Relaxed structures: AgNbO3/La0.5Bi0.5ScO3 on PbHf0.75Ge0.25O3(001)

Each layer is strained to the substrate's lattice, and an alloy is one ordered cell. In a superlattice, the layers' middles were held while the interfaces relaxed.

Bulk La0.5Bi0.5ScO3, strained in its (001) plane, started from a⁻a⁻c⁺ tilts (La0.5Bi0.5ScO3), relaxed in r2SCAN:
{"group": "P2_1/m", "cell": {"a": 5.718, "b": 8.092, "c": 5.718, "beta": 90.0}, "sites": [["Bi", "2e", 0.0108, 0.25, 0.5321], ["La", "2e", 0.4947, 0.25, 0.0402], ["O", "2e", 0.0952, 0.75, 0.034], ["O", "2e", 0.3882, 0.75, 0.5259], ["O", "4f", 0.1986, 0.0617, 0.3023], ["O", "4f", 0.3085, 0.0431, 0.8061], ["Sc", "2a", 0, 0, 0], ["Sc", "2d", 0.5, 0, 0.5]]}

Bulk La0.5Bi0.5ScO3, strained in its (001) plane, started from a⁻a⁻c⁻ tilts (La0.5Bi0.5ScO3), relaxed in r2SCAN:
{"group": "P2/c", "cell": {"a": 5.718, "b": 5.718, "c": 8.088, "beta": 90.8}, "sites": [["Bi", "2f", 0.5, 0.0138, 0.75], ["La", "2e", 0, 0.4948, 0.75], ["O", "2e", 0, 0.0778, 0.75], ["O", "2f", 0.5, 0.4107, 0.75], ["O", "4g", 0.1892, 0.3129, 0.033], ["O", "4g", 0.3084, 0.1917, 0.4593], ["Sc", "2a", 0, 0, 0], ["Sc", "2b", 0.5, 0.5, 0]]}

A superlattice of the two layers (11 Ag, 6 Bi, 7 La, 11 Nb, 72 O and 13 Sc atoms), relaxed in r2SCAN:
120
Lattice="5.718 0 0 0 5.718 0 0 0 47.5869" pbc="T T T"
Sc 2.872 2.895 0.04
Nb 5.702 0.028 0.075
O 4.701 3.951 0.141
O 4.069 1.017 0.154
O 0.416 0.074 1.937
Ag 0 2.733 1.936
Ag 2.919 5.517 1.942
O 2.466 3.036 2.024
O 4.132 1.27 3.58
O 4.499 4.133 3.633
Nb 2.837 2.594 3.856
Nb 0.04 5.47 3.922
O 1.325 1.529 4.157
O 1.544 4.42 4.196
O 5.321 0.022 5.81
O 3.238 2.869 5.812
Ag 5.705 2.792 5.854
Ag 2.863 5.661 5.868
O 1.427 1.432 7.496
O 1.432 4.291 7.496
Nb 0 0 7.741
Nb 2.859 2.859 7.741
O 4.286 1.427 7.987
O 4.291 4.286 7.987
O 0.372 0.001 9.677
O 2.487 2.86 9.677
Ag 5.688 2.858 9.677
Ag 2.889 5.717 9.677
O 4.286 1.427 11.366
O 4.291 4.286 11.366
Nb 0 0 11.612
Nb 2.859 2.859 11.612
O 1.427 1.432 11.858
O 1.432 4.291 11.858
Ag 2.829 0.001 13.548
Ag 0.03 2.86 13.548
O 3.231 2.858 13.548
O 5.346 5.717 13.548
O 1.546 1.292 15.188
O 1.307 4.149 15.22
Nb 0.024 0.243 15.474
Nb 2.834 3.096 15.471
O 4.476 1.593 15.732
O 4.097 4.444 15.738
Ag 2.847 0.125 17.337
O 2.477 2.696 17.388
Ag 0.039 2.967 17.37
O 0.368 5.636 17.395
O 4.413 4.095 18.978
O 4.133 1.175 19.155
Nb 5.704 0.148 19.343
Nb 2.913 3.047 19.307
O 1.674 4.436 19.593
O 1.302 1.462 19.661
O 3.281 2.773 21.183
O 5.316 5.439 21.189
La 2.85 0.252 21.41
Ag 5.709 2.985 21.544
O 1.266 1.607 22.844
O 1.859 4.658 23.046
Sc 2.82 2.859 23.305
Sc 0.067 5.696 23.329
O 3.998 1.1 23.534
O 4.559 4.017 23.858
O 0.54 0.149 25.332
Bi 5.642 2.71 25.323
O 2.229 2.995 25.329
La 2.911 5.5 25.306
O 4.6 3.982 26.862
O 3.973 1.119 26.991
Sc 0.013 0.006 27.352
Sc 2.862 2.86 27.352
O 1.779 4.611 27.7
O 1.152 1.722 27.863
La 2.831 0.229 29.378
O 3.504 2.709 29.38
Bi 0.063 3.043 29.375
O 5.177 5.521 29.378
O 1.136 1.729 30.904
O 1.764 4.61 31.055
Sc 0 0 31.404
Sc 2.859 2.859 31.404
O 3.954 1.108 31.752
O 4.582 3.989 31.903
O 0.544 0.194 33.427
Bi 5.656 2.675 33.427
O 2.22 3.007 33.427
La 2.89 5.488 33.427
O 4.582 3.989 34.95
O 3.954 1.108 35.101
Sc 0 0 35.449
Sc 2.859 2.859 35.449
O 1.764 4.61 35.798
O 1.136 1.729 35.949
La 2.828 0.23 37.472
O 3.498 2.711 37.472
Bi 0.062 3.043 37.472
O 5.174 5.524 37.472
O 1.139 1.725 38.991
O 1.76 4.606 39.143
Sc 0 0.008 39.492
Sc 2.854 2.857 39.496
O 3.95 1.108 39.849
O 4.576 3.995 40.018
O 0.54 0.167 41.51
Bi 5.648 2.71 41.542
O 2.22 3.012 41.518
La 2.894 5.488 41.527
O 4.6 3.974 43.096
O 3.961 1.09 43.231
Sc 0.032 0.032 43.51
Sc 2.815 2.839 43.55
O 1.764 4.603 43.868
O 1.195 1.663 44.025
La 2.797 0.222 45.518
O 3.425 2.737 45.579
Bi 5.652 3.185 45.644
O 5.232 5.464 45.584
O 1.195 1.487 47.127
O 1.58 4.464 47.106
